Relaxed crystal structures

K2Co3O5 (Pmmn), relaxed in r2SCAN+U:
{"group": "Pmmn", "origin": 2, "cell": {"a": 5.589, "b": 17.099, "c": 5.584}, "sites": [["K", "4e", 0.25, 0.1385, 0.0168], ["K", "4e", 0.25, 0.6412, 0.5201], ["Co", "2a", 0.25, 0.25, 0.4603], ["Co", "2b", 0.25, 0.75, 0.9542], ["Co", "4e", 0.25, 0.0373, 0.5124], ["Co", "4e", 0.25, 0.5402, 0.0142], ["O", "4e", 0.25, 0.1506, 0.5598], ["O", "4e", 0.25, 0.6433, 0.0532], ["O", "4f", 0.0074, 0.25, 0.2291], ["O", "8g", 0.0001, 0.0071, 0.2379]]}

KCo4O5 (C2/m), relaxed in r2SCAN+U:
{"group": "C2/m", "cell": {"a": 26.404, "b": 3.076, "c": 5.285, "beta": 94.34}, "sites": [["K", "2a", 0, 0, 0], ["K", "2d", 0, 0.5, 0.5], ["Co", "4i", 0.1093, 0, 0.701], ["Co", "4i", 0.2037, 0, 0.4002], ["Co", "4i", 0.2952, 0, 0.102], ["Co", "4i", 0.3884, 0, 0.7971], ["O", "4i", 0.0754, 0, 0.3779], ["O", "4i", 0.158, 0, 0.0349], ["O", "4i", 0.2515, 0, 0.7489], ["O", "4i", 0.3401, 0, 0.443], ["O", "4i", 0.4269, 0, 0.1472]]}

Li4Co5O10 (C2/m), relaxed in r2SCAN+U:
{"group": "C2/m", "cell": {"a": 24.243, "b": 2.803, "c": 5.686, "beta": 123.73}, "sites": [["Li", "4i", 0.2002, 0, 0.5077], ["Li", "4i", 0.4073, 0, 0.4851], ["Co", "2a", 0, 0, 0], ["Co", "4i", 0.2005, 0, 0.0046], ["Co", "4i", 0.3999, 0, -0.0031], ["O", "4i", 0.0932, 0, 0.218], ["O", "4i", 0.2959, 0, 0.2164], ["O", "4i", 0.4942, 0, 0.2023], ["O", "4i", 0.6952, 0, 0.2233], ["O", "4i", 0.8931, 0, 0.2048]]}

Li4Co5O10 (C2/m), relaxed in r2SCAN:
{"group": "C2/m", "cell": {"a": 24.213, "b": 2.799, "c": 5.665, "beta": 123.58}, "sites": [["Li", "4i", 0.1976, 0, 0.503], ["Li", "4i", 0.413, 0, 0.4952], ["Co", "2a", 0, 0, 0], ["Co", "4i", 0.2004, 0, 0.0046], ["Co", "4i", 0.4, 0, -0.005], ["O", "4i", 0.0944, 0, 0.2211], ["O", "4i", 0.2951, 0, 0.2125], ["O", "4i", 0.4922, 0, 0.1978], ["O", "4i", 0.6954, 0, 0.2218], ["O", "4i", 0.8926, 0, 0.2012]]}

Li4Co5O10 (R-3m), relaxed in r2SCAN:
{"group": "R-3m", "cell": {"a": 2.804, "c": 69.049}, "sites": [["Co", "3a", 0, 0, 0], ["Co", "6c", 0, 0, 0.7341], ["Co", "6c", 0, 0, 0.4686], ["Li", "6c", 0, 0, 0.367], ["Li", "6c", 0, 0, 0.1011], ["O", "6c", 0, 0, 0.6814], ["O", "6c", 0, 0, 0.0526], ["O", "6c", 0, 0, 0.4155], ["O", "6c", 0, 0, 0.7866], ["O", "6c", 0, 0, 0.1479]]}
